Relaxed structures from a DFT study of these cases:
- a 2-atom Cu cluster on α-cristobalite SiO2(101) with 4.9 NH2 per nm²
- a single Cu adatom on α-cristobalite SiO2(101) with 4.9 NH2 per nm²
- a 3-atom Cu cluster on α-cristobalite SiO2(101) with 4.9 NH2 per nm²
- a 4-atom Cu cluster on α-cristobalite SiO2(101) with 4.9 NH2 per nm²
- a 5-atom Cu cluster on α-cristobalite SiO2(101) with 4.9 NH2 per nm²
- a 6-atom Cu cluster on α-cristobalite SiO2(101) with 4.9 NH2 per nm²

They can include metastable forms and reference structures, such as a clean host or a free molecule. Learned potentials proposed many of the starting structures, and made any amorphous part.

A slab (Cu4H24N8O56Si32), relaxed in PBEsol with the first 40 atoms held:
124
Lattice="12.8567 0 0 -2.0524 12.6918 0 0 0 27.6" pbc="T T F"
H 7.08 2.814 2
H 3.353 5.987 2
H -0.375 9.16 2
H 8.755 12.333 2
H 1.73 0.184 2.474
H 10.859 3.357 2.474
H 7.132 6.53 2.474
H 3.405 9.703 2.474
O 5.86 1.102 3.332
O 2.133 4.275 3.332
O 11.262 7.448 3.332
O 7.535 10.621 3.332
Si 6.589 2.542 3.355
Si 2.862 5.715 3.355
Si -0.866 8.888 3.355
Si 8.264 12.061 3.355
Si 2.254 0.294 3.843
O 9.267 0.518 3.774
Si 11.383 3.467 3.843
O 5.539 3.691 3.774
Si 7.656 6.64 3.843
O 1.812 6.864 3.774
Si 3.929 9.813 3.843
O 10.941 10.037 3.774
O 0 2.816 3.898
O 9.129 5.989 3.898
O 5.402 9.162 3.898
O 1.675 12.335 3.898
Si 5.232 0.017 4.345
O 2.383 1.84 4.29
Si 1.505 3.19 4.345
O 11.512 5.013 4.29
Si 10.634 6.363 4.345
O 7.785 8.186 4.29
Si 6.907 9.536 4.345
O 4.058 11.359 4.29
O 7.806 2.578 4.414
O 4.078 5.75 4.414
O 0.351 8.923 4.414
O 9.48 12.096 4.414
Si 9.106 1.721 4.851
O 10.414 2.676 4.884
Si 5.377 4.89 4.857
O 6.687 5.846 4.882
Si 1.655 8.066 4.863
O 2.96 9.025 4.881
Si 10.784 11.236 4.872
O -0.768 12.195 4.881
O 5.275 0.672 5.816
O 10.694 6.963 5.85
O 1.549 3.807 5.85
O 6.866 10.155 5.858
O 8.89 1.136 6.348
O 5.157 4.291 6.344
O 1.47 7.512 6.376
O 10.613 10.679 6.39
Si 4.683 0.42 7.293
O 0.22 2.107 7.348
Si 0.986 3.536 7.344
Si 10.082 6.731 7.328
O 1.915 11.657 7.343
O 9.296 5.312 7.367
O 5.57 8.49 7.445
Si 6.35 9.908 7.381
O 3.621 1.586 7.641
O 9.057 7.939 7.64
O -0.059 4.715 7.737
Si 9.537 1.295 7.826
Si 5.754 4.437 7.846
O 10.996 0.616 7.891
O 7.235 3.768 7.903
Si 2.046 7.658 7.892
Si -1.67 10.811 7.912
O 5.322 11.073 7.879
O 3.51 6.984 8.025
O -0.178 10.19 8.032
O 5.92 0.525 8.336
O 9.685 2.856 8.263
O 5.926 5.989 8.273
Si 12.482 1.039 8.418
Si 8.732 4.163 8.362
O 11.264 6.751 8.445
O 2.184 9.205 8.376
O 7.609 9.962 8.402
Si 1.349 10.601 8.444
O -1.567 12.353 8.414
O 2.157 3.567 8.467
Si 5.042 7.341 8.472
Si 3.477 2.683 8.847
Si -0.271 5.888 8.84
Si 8.883 9.042 8.832
Si 5.144 12.368 8.849
O 8.567 0.534 8.876
O 4.782 3.649 8.867
O 1.017 6.881 8.88
O 10.215 9.977 8.917
N 12.573 1.724 9.984
N 8.785 4.681 10.042
N 1.607 11.305 9.987
H 12.154 2.652 10.1
N 5.303 7.818 10.092
H 1.383 12.309 10.091
H 8.592 5.689 10.176
N 8.604 8.25 10.32
N 3.308 1.897 10.351
H 9.727 4.509 10.427
N -0.588 5.172 10.377
H 7.609 8.102 10.54
H 4.749 8.589 10.466
N 4.749 12.094 10.528
H 3.785 11.716 10.612
H 12.304 1.129 10.767
H 2.381 1.919 10.78
H 0.219 4.705 10.797
H 5.348 7.047 10.788
H 1.267 10.793 10.801
H 4.07 2.051 11.032
Cu 7.431 3.728 11.088
H 11.879 5.812 11.074
H 9.115 8.551 11.146
H 5.395 11.517 11.073
Cu 6.755 1.324 11.267
Cu 6.114 5.353 12.372
Cu 5.832 3.055 12.488

A slab (Cu4H24N8O56Si32), relaxed in rev-vdW-DF2 with the first 40 atoms held:
124
Lattice="12.8567 0 0 -2.0524 12.6918 0 0 0 27.6" pbc="T T F"
H 7.08 2.814 2
H 3.353 5.987 2
H -0.375 9.16 2
H 8.755 12.333 2
H 1.73 0.184 2.474
H 10.859 3.357 2.474
H 7.132 6.53 2.474
H 3.405 9.703 2.474
O 5.86 1.102 3.332
O 2.133 4.275 3.332
O 11.262 7.448 3.332
O 7.535 10.621 3.332
Si 6.589 2.542 3.355
Si 2.862 5.715 3.355
Si -0.866 8.888 3.355
Si 8.264 12.061 3.355
Si 2.254 0.294 3.843
O 9.267 0.518 3.774
Si 11.383 3.467 3.843
O 5.539 3.691 3.774
Si 7.656 6.64 3.843
O 1.812 6.864 3.774
Si 3.929 9.813 3.843
O 10.941 10.037 3.774
O 0 2.816 3.898
O 9.129 5.989 3.898
O 5.402 9.162 3.898
O 1.675 12.335 3.898
Si 5.232 0.017 4.345
O 2.383 1.84 4.29
Si 1.505 3.19 4.345
O 11.512 5.013 4.29
Si 10.634 6.363 4.345
O 7.785 8.186 4.29
Si 6.907 9.536 4.345
O 4.058 11.359 4.29
O 7.806 2.578 4.414
O 4.078 5.75 4.414
O 0.351 8.923 4.414
O 9.48 12.096 4.414
Si 9.104 1.718 4.857
O 10.415 2.675 4.894
Si 5.376 4.888 4.865
O 6.689 5.846 4.892
Si 1.652 8.063 4.868
O 2.962 9.022 4.891
Si 10.782 11.233 4.875
O -0.766 12.195 4.892
O 5.273 0.673 5.823
O 1.549 3.821 5.848
O 10.69 6.98 5.849
O 6.885 10.169 5.855
O 8.879 1.115 6.347
O 5.153 4.28 6.351
O 1.445 7.482 6.37
O 10.597 10.651 6.384
Si 4.688 0.41 7.306
O 0.238 2.089 7.337
Si 0.984 3.534 7.342
Si 10.084 6.726 7.329
O 1.924 11.639 7.346
O 9.329 5.283 7.351
O 5.589 8.458 7.394
Si 6.35 9.892 7.368
O 3.617 1.568 7.673
O -0.083 4.695 7.746
O 9.031 7.909 7.669
Si 9.552 1.254 7.819
O 11.017 0.571 7.853
O 7.254 3.737 7.891
Si 5.772 4.415 7.85
Si 2.059 7.616 7.874
Si -1.653 10.774 7.896
O 5.297 11.042 7.858
O 3.526 6.927 7.957
O -0.164 10.13 7.986
O 9.707 2.817 8.264
Si 8.757 4.133 8.347
O 5.955 5.971 8.286
O 5.925 0.507 8.359
Si 12.503 1 8.392
O 11.272 6.761 8.446
Si 5.046 7.318 8.432
O 2.22 9.167 8.351
O 7.595 9.95 8.414
Si 1.358 10.552 8.423
O -1.525 12.324 8.386
O 2.162 3.58 8.463
Si -0.273 5.88 8.848
Si 8.877 9.037 8.848
O 8.587 0.484 8.872
Si 3.473 2.689 8.866
O 4.8 3.634 8.881
O 1.041 6.846 8.885
O 10.222 9.962 8.914
Si 5.15 12.33 8.85
N 12.567 1.668 9.972
N 8.798 4.659 10.028
N 5.24 7.85 10.047
N 1.576 11.227 9.988
H 12.106 2.571 10.107
H 1.334 12.218 10.121
H 8.582 5.659 10.157
N 3.277 1.935 10.385
H 9.741 4.512 10.418
N -0.601 5.173 10.391
N 8.626 8.279 10.361
H 4.663 8.626 10.372
N 4.802 12.017 10.535
H 7.648 8.124 10.627
H 12.331 1.049 10.747
H 3.856 11.623 10.659
H 2.346 1.951 10.8
H 0.192 4.682 10.811
H 5.27 7.111 10.768
H 1.252 10.684 10.788
H 5.483 11.446 11.045
H 4.022 2.08 11.078
Cu 7.457 3.686 11.147
H 11.881 5.82 11.087
H 9.177 8.573 11.163
Cu 6.815 1.259 11.369
Cu 6.092 5.34 12.428
Cu 5.897 3.004 12.625

A slab (Cu5H24N8O56Si32, net moment 1 μB), relaxed in r2SCAN+rVV10 with the first 40 atoms held:
125
Lattice="12.8567 0 0 -2.0524 12.6918 0 0 0 27.6" pbc="T T F"
H 7.08 2.814 2
H 3.353 5.987 2
H -0.375 9.16 2
H 8.755 12.333 2
H 1.73 0.184 2.474
H 10.859 3.357 2.474
H 7.132 6.53 2.474
H 3.405 9.703 2.474
O 5.86 1.102 3.332
O 2.133 4.275 3.332
O 11.262 7.448 3.332
O 7.535 10.621 3.332
Si 6.589 2.542 3.355
Si 2.862 5.715 3.355
Si -0.866 8.888 3.355
Si 8.264 12.061 3.355
Si 2.254 0.294 3.843
O 9.267 0.518 3.774
Si 11.383 3.467 3.843
O 5.539 3.691 3.774
Si 7.656 6.64 3.843
O 1.812 6.864 3.774
Si 3.929 9.813 3.843
O 10.941 10.037 3.774
O 0 2.816 3.898
O 9.129 5.989 3.898
O 5.402 9.162 3.898
O 1.675 12.335 3.898
Si 5.232 0.017 4.345
O 2.383 1.84 4.29
Si 1.505 3.19 4.345
O 11.512 5.013 4.29
Si 10.634 6.363 4.345
O 7.785 8.186 4.29
Si 6.907 9.536 4.345
O 4.058 11.359 4.29
O 7.806 2.578 4.414
O 4.078 5.75 4.414
O 0.351 8.923 4.414
O 9.48 12.096 4.414
Si 5.378 4.894 4.846
Si 1.652 8.067 4.845
Si 10.776 11.235 4.85
Si 9.106 1.718 4.855
O 10.409 2.675 4.867
O 6.682 5.847 4.867
O 2.952 9.025 4.866
O -0.777 12.194 4.868
O 5.241 0.642 5.838
O 1.482 3.835 5.832
O 10.669 7.015 5.816
O 6.949 10.17 5.825
O 5.188 4.303 6.335
O 1.478 7.466 6.331
O 10.572 10.638 6.337
O 8.939 1.145 6.358
Si 4.688 0.377 7.33
Si 0.967 3.566 7.332
O 9.407 5.308 7.348
Si 10.094 6.767 7.297
O 5.606 8.506 7.343
Si 6.373 9.927 7.311
O 0.249 2.121 7.391
O 1.843 11.663 7.354
O 9.028 7.916 7.666
O 5.35 11.124 7.664
O 3.653 1.55 7.758
Si 5.832 4.477 7.812
O -0.096 4.687 7.828
Si 2.107 7.64 7.814
Si -1.67 10.755 7.827
Si 9.523 1.293 7.862
O 7.302 3.818 7.879
O 3.563 6.968 7.923
O -0.195 10.106 7.891
O 11.003 0.646 7.98
O 5.951 6.024 8.245
O 2.237 9.195 8.23
O 9.655 2.842 8.316
O 2.223 3.654 8.344
O 11.335 6.862 8.335
O -1.532 12.306 8.28
O 5.901 0.415 8.395
Si 12.533 0.988 8.397
Si 8.796 4.219 8.382
Si 5.073 7.382 8.387
O 7.592 9.968 8.374
Si 1.309 10.513 8.364
Si 3.514 2.793 8.782
O 4.862 3.665 8.825
Si -0.248 5.982 8.786
O 1.078 6.887 8.811
Si 8.865 9.065 8.811
Si 5.162 12.25 8.822
O 8.531 0.508 8.87
O 10.208 9.98 8.857
N 8.939 4.865 9.95
N -0.055 1.546 9.997
N 5.285 7.978 9.961
N 1.451 11.05 9.98
H 8.752 5.856 10.075
H -0.324 2.491 10.229
H 4.977 8.922 10.165
N 8.63 8.341 10.332
N 4.909 11.559 10.347
H 0.821 11.781 10.282
N 3.183 2.313 10.428
N -0.504 5.464 10.44
H 2.243 1.92 10.519
H 11.77 4.631 10.493
H 7.662 8.164 10.583
H 8.533 4.351 10.72
H 5.044 7.355 10.732
H 1.479 10.316 10.684
H 3.961 11.428 10.67
H 12.527 0.932 10.752
H 3.857 1.67 10.833
H 11.821 6.171 10.947
H 9.154 8.681 11.123
H 5.566 11.672 11.099
Cu 3.286 4.07 11.408
Cu 1.284 5.611 11.37
Cu 5.296 5.045 12.19
Cu 1.691 7.803 12.226
Cu 3.321 6.197 12.293

A slab (Cu5H24N8O56Si32, net moment 1 μB), relaxed in r2SCAN+rVV10 with the first 40 atoms held:
125
Lattice="12.8567 0 0 -2.0524 12.6918 0 0 0 27.6" pbc="T T F"
H 7.08 2.814 2
H 3.353 5.987 2
H -0.375 9.16 2
H 8.755 12.333 2
H 1.73 0.184 2.474
H 10.859 3.357 2.474
H 7.132 6.53 2.474
H 3.405 9.703 2.474
O 5.86 1.102 3.332
O 2.133 4.275 3.332
O 11.262 7.448 3.332
O 7.535 10.621 3.332
Si 6.589 2.542 3.355
Si 2.862 5.715 3.355
Si -0.866 8.888 3.355
Si 8.264 12.061 3.355
Si 2.254 0.294 3.843
O 9.267 0.518 3.774
Si 11.383 3.467 3.843
O 5.539 3.691 3.774
Si 7.656 6.64 3.843
O 1.812 6.864 3.774
Si 3.929 9.813 3.843
O 10.941 10.037 3.774
O 0 2.816 3.898
O 9.129 5.989 3.898
O 5.402 9.162 3.898
O 1.675 12.335 3.898
Si 5.232 0.017 4.345
O 2.383 1.84 4.29
Si 1.505 3.19 4.345
O 11.512 5.013 4.29
Si 10.634 6.363 4.345
O 7.785 8.186 4.29
Si 6.907 9.536 4.345
O 4.058 11.359 4.29
O 7.806 2.578 4.414
O 4.078 5.75 4.414
O 0.351 8.923 4.414
O 9.48 12.096 4.414
Si 9.103 1.72 4.848
Si 1.649 8.069 4.832
O 10.409 2.672 4.866
Si 5.378 4.892 4.854
O 6.681 5.848 4.864
O 2.953 9.02 4.866
Si 10.78 11.238 4.852
O -0.774 12.194 4.864
O 5.274 0.645 5.829
O 1.48 3.818 5.842
O 10.682 6.998 5.821
O 6.943 10.151 5.841
O 8.89 1.147 6.341
O 1.425 7.461 6.304
O 10.604 10.66 6.349
O 5.203 4.314 6.353
Si 4.705 0.373 7.311
O 0.216 2.078 7.339
Si 0.957 3.514 7.34
O 9.378 5.277 7.314
Si 10.102 6.722 7.293
O 5.645 8.421 7.318
Si 6.387 9.854 7.326
O 1.927 11.617 7.319
O 3.651 1.53 7.69
O 9.058 7.885 7.665
O 5.336 11.011 7.737
Si 9.491 1.27 7.836
O 3.561 6.934 7.783
Si 2.094 7.588 7.764
O 10.963 0.609 7.893
O 7.282 3.804 7.946
Si 5.8 4.436 7.855
O -0.111 4.623 7.854
O -0.181 10.169 7.944
Si -1.676 10.778 7.857
O 2.234 9.145 8.192
O 9.636 2.811 8.317
O 5.917 5.978 8.336
O 11.33 6.776 8.346
Si 5.03 7.332 8.349
Si 1.349 10.489 8.326
O -1.569 12.321 8.338
O 5.921 0.42 8.377
Si 12.467 0.99 8.375
O 2.199 3.562 8.368
Si 8.8 4.2 8.379
O 7.58 9.886 8.414
O 8.503 0.476 8.84
Si 3.491 2.692 8.819
Si -0.236 5.933 8.805
O 1.136 6.763 8.759
Si 8.885 9.014 8.827
O 10.199 9.962 8.835
Si 5.143 12.208 8.808
O 4.82 3.619 8.851
N 9.017 4.873 9.934
N 5.045 7.966 9.938
N -0.263 1.621 9.961
N 1.522 11.022 9.983
H 12.052 2.456 10.147
H 8.772 5.854 10.061
H 4.307 8.633 10.153
H 2.515 11.132 10.22
H 1.072 11.916 10.18
N 8.657 8.287 10.343
N 4.773 11.5 10.32
N 3.241 2.011 10.357
N -0.517 5.593 10.496
H 2.276 1.902 10.642
H 5.344 10.71 10.595
H 12.452 0.963 10.716
H 8.698 4.341 10.732
H 11.376 5.299 10.661
H 5.041 7.273 10.677
H 7.753 8.376 10.785
H 0.119 4.928 10.925
H 9.419 8.322 11.017
H 3.812 2.313 11.13
Cu 0.812 9.54 11.098
H 4.661 12.113 11.116
Cu -0.096 7.398 11.336
Cu -1.398 9.295 11.908
Cu 2.136 7.842 12.093
Cu 0.361 8.723 13.325

A slab (Cu5H24N8O56Si32, net moment 1 μB), relaxed in r2SCAN+rVV10 with the first 40 atoms held:
125
Lattice="12.8567 0 0 -2.0524 12.6918 0 0 0 27.6" pbc="T T F"
H 7.08 2.814 2
H 3.353 5.987 2
H -0.375 9.16 2
H 8.755 12.333 2
H 1.73 0.184 2.474
H 10.859 3.357 2.474
H 7.132 6.53 2.474
H 3.405 9.703 2.474
O 5.86 1.102 3.332
O 2.133 4.275 3.332
O 11.262 7.448 3.332
O 7.535 10.621 3.332
Si 6.589 2.542 3.355
Si 2.862 5.715 3.355
Si -0.866 8.888 3.355
Si 8.264 12.061 3.355
Si 2.254 0.294 3.843
O 9.267 0.518 3.774
Si 11.383 3.467 3.843
O 5.539 3.691 3.774
Si 7.656 6.64 3.843
O 1.812 6.864 3.774
Si 3.929 9.813 3.843
O 10.941 10.037 3.774
O 0 2.816 3.898
O 9.129 5.989 3.898
O 5.402 9.162 3.898
O 1.675 12.335 3.898
Si 5.232 0.017 4.345
O 2.383 1.84 4.29
Si 1.505 3.19 4.345
O 11.512 5.013 4.29
Si 10.634 6.363 4.345
O 7.785 8.186 4.29
Si 6.907 9.536 4.345
O 4.058 11.359 4.29
O 7.806 2.578 4.414
O 4.078 5.75 4.414
O 0.351 8.923 4.414
O 9.48 12.096 4.414
Si 5.375 4.893 4.849
Si 1.652 8.067 4.845
Si 10.782 11.241 4.841
Si 9.103 1.719 4.852
O 10.406 2.676 4.865
O 6.683 5.843 4.866
O 2.955 9.02 4.864
O -0.776 12.199 4.863
O 5.278 0.653 5.823
O 1.485 3.815 5.843
O 10.647 6.995 5.828
O 6.964 10.152 5.836
O 5.15 4.33 6.344
O 1.468 7.472 6.332
O 10.606 10.635 6.322
O 8.91 1.146 6.351
Si 4.702 0.382 7.304
Si 0.965 3.537 7.347
O 9.38 5.254 7.341
Si 10.093 6.701 7.305
O 5.669 8.449 7.346
Si 6.383 9.896 7.317
O 1.881 11.654 7.303
O 0.186 2.124 7.371
O 3.676 1.568 7.677
O 9.025 7.836 7.734
O 5.338 11.065 7.677
Si 9.508 1.25 7.85
O 7.25 3.797 7.844
Si 5.767 4.445 7.832
O -0.073 4.689 7.835
Si 2.104 7.642 7.81
Si -1.625 10.785 7.806
O 10.985 0.611 7.921
O 3.567 6.97 7.894
O -0.162 10.128 7.906
O 2.228 9.188 8.242
O -1.515 12.334 8.244
O 9.628 2.801 8.333
Si 8.745 4.155 8.348
O 5.914 5.981 8.332
O 11.324 6.796 8.344
O 5.918 0.404 8.367
Si 12.5 0.981 8.384
O 2.199 3.574 8.384
Si 5.064 7.368 8.391
O 7.592 9.941 8.404
Si 1.348 10.547 8.365
Si 3.493 2.702 8.828
Si -0.226 5.973 8.806
O 1.119 6.845 8.818
Si 8.897 9.07 8.772
O 10.212 9.993 8.778
Si 5.147 12.213 8.818
O 8.528 0.457 8.86
O 4.82 3.638 8.861
N 1.563 11.165 9.929
N -0.18 1.509 9.998
N 8.798 4.782 9.953
N 5.206 8.026 9.954
H 5.007 9.018 10.065
H 1.216 12.096 10.134
H 8.032 5.411 10.166
H 12.084 2.264 10.317
N 4.899 11.504 10.339
N 3.226 2.044 10.359
H 8.873 7.416 10.417
N 8.757 8.426 10.395
N -0.567 5.615 10.482
H 11.354 5.237 10.616
H 3.931 11.364 10.61
H 12.695 0.772 10.702
H 2.281 1.886 10.678
H 8.813 4.073 10.677
H 4.792 7.522 10.726
H 1.358 10.534 10.707
H 7.863 8.635 10.833
H 0.106 5.026 10.961
H 3.904 2.066 11.1
H 5.474 11.767 11.122
Cu -0.499 7.454 11.361
Cu 10.383 9.097 11.374
Cu 1.538 8.37 12.137
Cu -0.397 9.594 12.235
Cu 10.848 11.227 12.262

A slab (Cu5H24N8O56Si32, net moment 1 μB), relaxed in r2SCAN+rVV10 with the first 40 atoms held:
125
Lattice="12.8567 0 0 -2.0524 12.6918 0 0 0 27.6" pbc="T T F"
H 7.08 2.814 2
H 3.353 5.987 2
H -0.375 9.16 2
H 8.755 12.333 2
H 1.73 0.184 2.474
H 10.859 3.357 2.474
H 7.132 6.53 2.474
H 3.405 9.703 2.474
O 5.86 1.102 3.332
O 2.133 4.275 3.332
O 11.262 7.448 3.332
O 7.535 10.621 3.332
Si 6.589 2.542 3.355
Si 2.862 5.715 3.355
Si -0.866 8.888 3.355
Si 8.264 12.061 3.355
Si 2.254 0.294 3.843
O 9.267 0.518 3.774
Si 11.383 3.467 3.843
O 5.539 3.691 3.774
Si 7.656 6.64 3.843
O 1.812 6.864 3.774
Si 3.929 9.813 3.843
O 10.941 10.037 3.774
O 0 2.816 3.898
O 9.129 5.989 3.898
O 5.402 9.162 3.898
O 1.675 12.335 3.898
Si 5.232 0.017 4.345
O 2.383 1.84 4.29
Si 1.505 3.19 4.345
O 11.512 5.013 4.29
Si 10.634 6.363 4.345
O 7.785 8.186 4.29
Si 6.907 9.536 4.345
O 4.058 11.359 4.29
O 7.806 2.578 4.414
O 4.078 5.75 4.414
O 0.351 8.923 4.414
O 9.48 12.096 4.414
Si 5.379 4.894 4.845
Si 1.653 8.068 4.843
Si 10.777 11.236 4.849
Si 9.106 1.719 4.854
O 10.409 2.675 4.866
O 6.682 5.847 4.865
O 2.952 9.026 4.864
O -0.777 12.195 4.867
O 5.237 0.642 5.838
O 1.478 3.834 5.832
O 10.672 7.011 5.817
O 6.949 10.17 5.824
O 5.19 4.301 6.332
O 1.483 7.465 6.328
O 10.574 10.638 6.335
O 8.936 1.145 6.355
Si 4.691 0.372 7.332
Si 0.967 3.559 7.333
O 9.41 5.301 7.344
Si 10.095 6.76 7.297
O 5.608 8.501 7.334
Si 6.375 9.922 7.31
O 0.25 2.115 7.39
O 1.844 11.659 7.353
O 9.032 7.909 7.666
O 5.353 11.117 7.667
O 3.655 1.541 7.769
Si 5.836 4.471 7.807
O -0.095 4.679 7.835
Si 2.112 7.639 7.809
Si -1.67 10.75 7.826
Si 9.522 1.288 7.859
O 7.306 3.814 7.872
O 3.568 6.967 7.921
O -0.193 10.106 7.89
O 11.003 0.644 7.968
O 5.954 6.018 8.239
O 2.238 9.193 8.226
O 9.652 2.835 8.317
O 2.227 3.65 8.337
O 11.336 6.851 8.337
O -1.535 12.301 8.281
O 5.907 0.409 8.391
Si 12.531 0.983 8.393
Si 8.798 4.214 8.38
Si 5.08 7.378 8.381
O 7.596 9.96 8.368
Si 1.312 10.51 8.363
Si 3.516 2.793 8.782
O 4.867 3.66 8.819
Si -0.243 5.978 8.787
O 1.08 6.885 8.801
Si 8.867 9.057 8.812
Si 5.164 12.243 8.825
O 8.534 0.499 8.867
O 10.208 9.973 8.854
N 8.933 4.864 9.946
N -0.07 1.537 9.998
N 5.301 7.971 9.954
N 1.455 11.044 9.979
H 8.751 5.857 10.068
H -0.397 2.463 10.236
H 4.965 8.904 10.171
N 8.632 8.339 10.335
H 0.819 11.764 10.293
N 3.182 2.33 10.432
N -0.484 5.47 10.447
N 4.908 11.565 10.353
H 2.24 1.944 10.526
H 11.825 4.617 10.514
H 7.662 8.167 10.584
H 12.532 0.903 10.744
H 8.521 4.356 10.717
H 5.086 7.334 10.723
H 1.502 10.306 10.679
H 3.961 11.428 10.677
H 3.851 1.688 10.847
H 11.819 6.164 10.948
H 9.155 8.679 11.126
H 5.572 11.65 11.102
Cu 3.295 4.097 11.396
Cu 1.309 5.653 11.357
Cu 5.32 5.057 12.159
Cu 1.738 7.853 12.178
Cu 3.359 6.237 12.251

A slab (Cu5H24N8O56Si32, net moment 1 μB), relaxed in r2SCAN+rVV10 with the first 40 atoms held:
125
Lattice="12.8567 0 0 -2.0524 12.6918 0 0 0 27.6" pbc="T T F"
H 7.08 2.814 2
H 3.353 5.987 2
H -0.375 9.16 2
H 8.755 12.333 2
H 1.73 0.184 2.474
H 10.859 3.357 2.474
H 7.132 6.53 2.474
H 3.405 9.703 2.474
O 5.86 1.102 3.332
O 2.133 4.275 3.332
O 11.262 7.448 3.332
O 7.535 10.621 3.332
Si 6.589 2.542 3.355
Si 2.862 5.715 3.355
Si -0.866 8.888 3.355
Si 8.264 12.061 3.355
Si 2.254 0.294 3.843
O 9.267 0.518 3.774
Si 11.383 3.467 3.843
O 5.539 3.691 3.774
Si 7.656 6.64 3.843
O 1.812 6.864 3.774
Si 3.929 9.813 3.843
O 10.941 10.037 3.774
O 0 2.816 3.898
O 9.129 5.989 3.898
O 5.402 9.162 3.898
O 1.675 12.335 3.898
Si 5.232 0.017 4.345
O 2.383 1.84 4.29
Si 1.505 3.19 4.345
O 11.512 5.013 4.29
Si 10.634 6.363 4.345
O 7.785 8.186 4.29
Si 6.907 9.536 4.345
O 4.058 11.359 4.29
O 7.806 2.578 4.414
O 4.078 5.75 4.414
O 0.351 8.923 4.414
O 9.48 12.096 4.414
Si 5.377 4.894 4.841
Si 1.653 8.07 4.831
Si 9.102 1.719 4.851
O 10.409 2.672 4.867
O 6.681 5.847 4.866
O 2.954 9.024 4.863
Si 10.781 11.238 4.85
O -0.776 12.197 4.864
O 5.221 0.638 5.844
O 1.499 3.824 5.832
O 10.686 6.973 5.846
O 6.964 10.146 5.837
O 8.893 1.143 6.346
O 5.174 4.295 6.323
O 1.465 7.445 6.295
O 10.604 10.653 6.344
O 0.306 2.024 7.321
Si 1.006 3.479 7.325
O 9.449 5.196 7.307
Si 10.147 6.651 7.332
O 5.697 8.396 7.329
Si 6.407 9.847 7.318
Si 4.726 0.329 7.354
O 1.911 11.601 7.361
O 5.343 10.991 7.703
O 11.016 0.591 7.822
Si 9.528 1.218 7.83
O 7.33 3.747 7.775
Si 5.86 4.402 7.781
O -0.076 4.565 7.847
O 3.585 6.926 7.801
Si 2.112 7.588 7.764
O 9.082 7.776 7.778
Si -1.633 10.738 7.837
O 3.687 1.454 7.879
O -0.155 10.102 7.901
O 2.265 9.129 8.199
Si 12.512 0.948 8.342
O 2.266 3.569 8.323
Si 8.804 4.13 8.342
O 5.991 5.947 8.254
Si 5.073 7.275 8.317
O -1.529 12.277 8.346
O 5.986 0.364 8.361
O 9.655 2.748 8.364
O 11.344 6.687 8.426
O 7.624 9.891 8.385
Si 1.363 10.462 8.378
O 1.095 6.798 8.719
O 8.594 0.379 8.848
Si 3.554 2.753 8.84
O 4.932 3.583 8.809
Si -0.189 5.85 8.823
Si 8.902 9.001 8.826
O 10.235 9.921 8.82
Si 5.198 12.156 8.828
N 12.561 1.596 9.932
N 8.851 4.809 9.904
H 8.419 5.72 10.017
N 5.092 7.813 9.976
N 1.566 10.948 9.993
H 11.848 2.291 10.122
H 4.874 8.801 10.111
H 6.003 7.648 10.403
N 8.552 8.361 10.374
N 4.965 11.469 10.362
H 1.017 11.718 10.35
N 3.257 2.46 10.522
N -0.267 5.351 10.494
H -0.152 4.351 10.628
H 4.009 11.259 10.628
H 12.543 0.916 10.681
H 2.333 2.09 10.727
H 8.588 4.222 10.684
H 1.595 10.191 10.682
H 9.317 7.905 10.855
H 3.954 1.929 11.033
H 11.749 5.638 10.986
Cu 3.665 6.814 10.986
H 8.111 9.001 11.022
H 5.495 11.801 11.152
Cu 3.23 4.433 11.274
Cu 1.475 6.092 11.267
Cu 2.129 8.097 12.333
Cu 3.002 5.977 13.073
